Relaxed point defects in LiSiGa3MgTe2Se6 (P1)

Each is one defect in a periodic cell, named by the atoms that it adds and removes. Nearby atoms may have rearranged, and its site needn't be the most stable one. Unless it was free, the lattice is the bulk crystal's, which may come from another functional.

Li in place of one Mg atom (Ga24Li9Mg7Se48Si8Te16, charge -1), relaxed in r2SCAN+rVV10:
112
Lattice="-0.4249 -11.5159 10.697 11.5478 0.0243 10.6938 -0.1356 11.5568 10.6941" pbc="T T T"
Li -0.001 -0.011 0.026
Ga -0.083 -2.73 2.773
Se 1.335 -1.209 4.014
Mg 2.817 -2.826 5.387
Li 2.853 2.911 5.375
Ga -0.078 -5.602 5.465
Ga 0.018 0.204 5.5
Se 1.234 -4.19 6.925
Se 1.298 1.608 6.934
Te 4.51 -1.327 7.025
Ga 2.712 -5.586 8.244
Ga 2.749 0.206 8.206
Ga 8.694 0.188 8.228
Se 1.349 -7.205 9.46
Se 4.101 -4.044 9.513
Se 1.423 -1.442 9.458
Se 7.336 -1.436 9.457
Se 4.162 1.716 9.509
Se 1.503 4.342 9.46
Li 5.554 -5.768 10.714
Li 5.62 0.004 10.702
Li 5.689 5.764 10.682
Si 2.697 -8.475 10.816
Si 2.759 -2.706 10.811
Si 8.683 -2.702 10.809
Si 2.84 3.064 10.8
Te 1.276 -9.986 12.223
Se 3.963 -7.116 12.151
Te 1.369 -4.247 12.233
Te 7.274 -4.232 12.219
Se 4.026 -1.339 12.153
Se 9.937 -1.333 12.157
Te 1.429 1.535 12.215
Te 7.342 1.533 12.211
Se 4.097 4.432 12.154
Te 1.492 7.306 12.213
Ga 5.619 3.049 13.449
Ga 5.451 -8.515 13.493
Ga -0.415 -8.447 13.499
Ga -0.37 -2.731 13.453
Ga 5.54 -2.724 13.461
Ga -0.298 3.045 13.45
Se 4.063 -10.037 14.697
Se 1.014 -6.957 14.703
Se 6.892 -6.962 14.697
Se 4.164 -4.285 14.696
Se 10.07 -4.281 14.681
Se 1.061 -1.198 14.688
Se 6.973 -1.194 14.691
Se 4.227 1.485 14.679
Se 10.157 1.491 14.683
Se 1.13 4.57 14.692
Se 7.049 4.572 14.692
Se 4.298 7.256 14.678
Ga 5.462 -11.328 16.118
Mg 8.36 -8.582 16.074
Ga -0.337 -5.6 16.12
Mg 2.521 -2.836 16.076
Mg 8.438 -2.823 16.078
Mg 2.598 2.944 16.074
Mg 8.527 2.942 16.073
Ga 5.538 -5.609 16.192
Ga -0.286 0.181 16.153
Ga 5.63 0.189 16.157
Ga 5.701 5.958 16.151
Se 6.79 -9.943 17.609
Se 0.946 -4.183 17.615
Se 6.867 -4.169 17.624
Se 1.023 1.594 17.62
Se 6.938 1.599 17.622
Se 7.003 7.369 17.622
Te 4.135 -7.138 17.697
Te 10.072 -7.1 17.724
Te 4.23 -1.334 17.721
Te 10.141 -1.33 17.716
Te 4.301 4.434 17.72
Te 10.222 4.444 17.712
Ga 2.461 -5.586 18.896
Ga 8.339 -5.565 18.937
Ga 2.506 0.202 18.939
Ga 8.424 0.202 18.936
Ga 8.495 5.97 18.924
Se 6.979 -7.198 20.144
Se 9.662 -9.797 20.207
Se 3.816 -4.019 20.199
Se 9.734 -4.031 20.211
Se 1.14 -1.413 20.159
Se 7.055 -1.411 20.161
Se 3.896 1.743 20.203
Se 9.812 1.754 20.196
Se 7.128 4.36 20.153
Se 9.88 7.516 20.203
Li 11.191 -5.748 21.42
Li 5.344 0.026 21.42
Li 11.264 0.027 21.39
Li 11.335 5.791 21.397
Si 8.333 -8.449 21.506
Si 2.489 -2.688 21.504
Si 8.401 -2.686 21.503
Si 8.47 3.081 21.501
Se 9.664 -1.318 22.841
Se 9.73 4.453 22.845
Se 9.582 -7.086 22.854
Te 6.981 -4.215 22.899
Se 3.73 -1.311 22.859
Te 7.062 1.564 22.913
Ga 5.267 -2.693 24.144
Se 9.779 -4.253 25.377
Se 6.7 -1.182 25.383
Se 9.859 1.507 25.377
Mg 8.158 -2.799 26.77
Te 9.865 -1.313 28.42

One Li vacancy (Ga24Li7Mg8Se48Si8Te16, charge -1), relaxed in r2SCAN+rVV10:
111
Lattice="-0.4249 -11.5159 10.697 11.5478 0.0243 10.6938 -0.1356 11.5568 10.6941" pbc="T T T"
Se 1.334 -1.214 3.982
Mg 2.796 -2.837 5.361
Ga -0.002 0.164 5.445
Ga -0.087 -5.595 5.46
Se 1.234 -4.188 6.921
Se 1.303 1.579 6.92
Te 4.508 -1.349 7.015
Ga 2.71 -5.583 8.245
Ga 2.784 0.184 8.232
Ga 2.86 5.953 8.236
Ga 8.74 0.215 8.31
Se 1.361 -7.189 9.473
Se 4.104 -4.038 9.512
Se 1.42 -1.435 9.457
Se 7.35 -1.439 9.461
Se 4.175 1.723 9.508
Se 1.49 4.328 9.451
Li 5.557 -5.76 10.72
Li 5.635 -0.007 10.707
Li -0.207 5.776 10.718
Li 5.695 5.774 10.711
Si 2.684 -8.487 10.837
Si 2.768 -2.701 10.809
Si 8.707 -2.68 10.835
Si 2.836 3.063 10.803
Te 1.195 -10.042 12.071
Se 10.013 -1.295 12.051
Se 3.957 -7.099 12.164
Te 1.356 -4.232 12.214
Te 7.277 -4.23 12.22
Se 4.019 -1.336 12.16
Te 1.424 1.536 12.215
Te 7.332 1.543 12.2
Se 4.089 4.429 12.153
Te 1.505 7.312 12.212
Ga -0.417 -8.513 13.398
Ga 11.438 -2.687 13.396
Ga 5.618 3.045 13.448
Ga 5.463 -8.49 13.457
Ga -0.366 -2.721 13.461
Ga 5.552 -2.721 13.452
Ga -0.3 3.044 13.464
Se 4.067 -10.067 14.665
Se 0.984 -6.969 14.675
Se 6.9 -6.972 14.697
Se 4.154 -4.277 14.686
Se 10.075 -4.272 14.668
Se 1.062 -1.194 14.697
Se 6.97 -1.185 14.688
Se 4.22 1.488 14.685
Se 10.154 1.489 14.668
Se 1.129 4.568 14.702
Se 7.045 4.578 14.688
Se 4.303 7.257 14.679
Mg 2.444 -8.596 16.051
Mg 8.367 -8.594 16.093
Ga -0.352 -5.591 16.15
Mg 2.528 -2.817 16.089
Mg 8.444 -2.821 16.054
Mg 2.594 2.937 16.092
Mg 8.523 2.943 16.054
Ga 5.49 -11.336 16.155
Ga 5.554 -5.584 16.154
Ga -0.289 0.182 16.174
Ga 5.616 0.184 16.161
Ga 5.703 5.96 16.154
Se 6.807 -9.952 17.636
Se 0.944 -4.173 17.624
Se 6.873 -4.173 17.608
Se 1.028 1.583 17.633
Se 6.942 1.599 17.612
Se 7.009 7.366 17.625
Te 4.145 -7.107 17.708
Te 10.078 -7.101 17.73
Te 4.218 -1.324 17.739
Te 10.145 -1.335 17.711
Te 4.305 4.44 17.723
Te 10.213 4.435 17.715
Ga 8.339 -5.574 18.934
Ga 8.419 0.2 18.925
Ga 8.494 5.975 18.944
Ga 2.465 0.17 18.999
Se 6.962 -7.175 20.145
Se 7.054 -1.417 20.149
Se 3.83 -4.03 20.195
Se 9.734 -4.02 20.192
Se 9.804 1.743 20.202
Se 3.882 1.75 20.201
Se 7.123 4.35 20.156
Se 9.876 7.504 20.213
Se 9.7 -9.831 20.321
Se 1.094 -1.359 20.269
Li 11.175 -5.751 21.406
Li 5.337 0.032 21.396
Li 11.259 0.025 21.404
Si 8.333 -8.452 21.476
Si 2.473 -2.678 21.475
Si 8.403 -2.686 21.497
Si 8.469 3.081 21.504
Se 3.751 -1.323 22.836
Se 9.659 -1.319 22.848
Se 9.729 4.448 22.85
Se 9.571 -7.085 22.851
Te 6.991 -4.208 22.909
Te 7.062 1.555 22.916
Ga 5.264 -2.69 24.14
Se 9.788 -4.256 25.383
Se 6.696 -1.173 25.39
Se 9.856 1.505 25.384
Mg 8.166 -2.786 26.788
Te 9.86 -1.306 28.436

Ga in place of one Si atom (Ga25Li8Mg8Se48Si7Te16, charge -1), relaxed in r2SCAN+rVV10:
112
Lattice="-0.4249 -11.5159 10.697 11.5478 0.0243 10.6938 -0.1356 11.5568 10.6941" pbc="T T T"
Li 0.018 -0.005 0.04
Ga -0.095 -2.744 2.769
Se 1.323 -1.229 4.018
Mg 2.811 -2.841 5.38
Ga -0.082 -5.59 5.47
Ga -0.023 0.165 5.469
Se 1.22 -4.158 6.906
Se 1.311 1.583 6.908
Te 4.516 -1.344 7.024
Ga 2.781 0.187 8.233
Ga 2.856 5.952 8.234
Ga 2.648 -5.569 8.272
Ga 8.702 0.187 8.253
Se 1.28 -7.138 9.406
Se 4.091 -4.023 9.505
Se 1.42 -1.423 9.469
Se 7.337 -1.433 9.469
Se 4.172 1.728 9.51
Se 1.494 4.332 9.461
Li 5.527 -5.767 10.724
Li 5.619 0.002 10.713
Li 5.7 5.767 10.715
Ga 2.706 -8.459 10.824
Si 2.77 -2.699 10.817
Si 8.683 -2.701 10.823
Si 2.839 3.063 10.814
Se 4.001 -7.01 12.245
Te 1.366 -4.237 12.227
Te 7.266 -4.232 12.215
Se 4.02 -1.328 12.17
Se 9.941 -1.33 12.158
Te 1.431 1.536 12.226
Te 7.33 1.538 12.218
Se 4.091 4.433 12.162
Te 1.499 7.299 12.227
Te 1.249 -10.047 12.276
Ga -0.457 -8.537 13.439
Ga 5.49 -8.405 13.443
Ga -0.368 -2.723 13.451
Ga 5.55 -2.711 13.462
Ga -0.293 3.052 13.471
Ga 5.613 3.051 13.47
Se 4.123 -10.03 14.662
Se 0.952 -6.966 14.678
Se 6.948 -6.937 14.729
Se 4.172 -4.276 14.692
Se 10.054 -4.285 14.68
Se 1.056 -1.198 14.692
Se 6.985 -1.185 14.69
Se 4.22 1.499 14.707
Se 10.104 1.479 14.71
Se 1.137 4.566 14.716
Se 7.039 4.58 14.705
Se 4.303 7.259 14.681
Mg 2.451 -8.593 16.017
Mg 8.375 -8.59 16.087
Mg 2.521 -2.83 16.067
Mg 8.438 -2.818 16.085
Mg 8.5 2.949 16.095
Mg 2.6 2.952 16.137
Ga 5.487 -11.332 16.151
Ga -0.364 -5.589 16.155
Ga 5.572 -5.574 16.167
Ga -0.269 0.186 16.176
Ga 5.624 0.176 16.165
Ga 5.686 5.959 16.174
Se 6.797 -9.937 17.632
Se 0.94 -4.172 17.622
Se 6.861 -4.155 17.645
Se 6.922 1.598 17.631
Se 7.01 7.372 17.629
Te 4.142 -7.104 17.704
Te 10.073 -7.095 17.728
Te 4.236 -1.371 17.705
Te 10.139 -1.333 17.744
Se 1.033 1.571 17.654
Te 10.211 4.441 17.733
Te 4.295 4.471 17.767
Ga 8.347 -5.564 18.937
Ga 8.409 0.21 18.94
Ga 8.487 5.975 18.948
Ga 2.571 0.201 18.967
Se 3.979 1.697 20.145
Se 9.663 -9.788 20.218
Se 6.977 -7.184 20.151
Se 3.818 -4.032 20.216
Se 9.737 -4.026 20.215
Se 1.153 -1.418 20.154
Se 7.049 -1.408 20.167
Se 9.805 1.751 20.206
Se 7.126 4.359 20.166
Se 9.879 7.517 20.214
Li 11.19 -5.756 21.416
Li 5.339 0.041 21.412
Li 11.255 0.033 21.411
Li 11.337 5.797 21.408
Si 8.32 -8.448 21.51
Si 2.48 -2.685 21.51
Si 8.398 -2.684 21.502
Si 8.474 3.087 21.515
Se 9.562 -7.088 22.865
Te 6.99 -4.212 22.915
Se 3.735 -1.314 22.859
Se 9.652 -1.314 22.851
Te 7.065 1.575 22.931
Se 9.74 4.457 22.855
Ga 5.264 -2.693 24.146
Se 9.783 -4.256 25.38
Se 6.696 -1.173 25.389
Se 9.871 1.502 25.389
Mg 8.159 -2.797 26.777
Te 9.864 -1.311 28.428
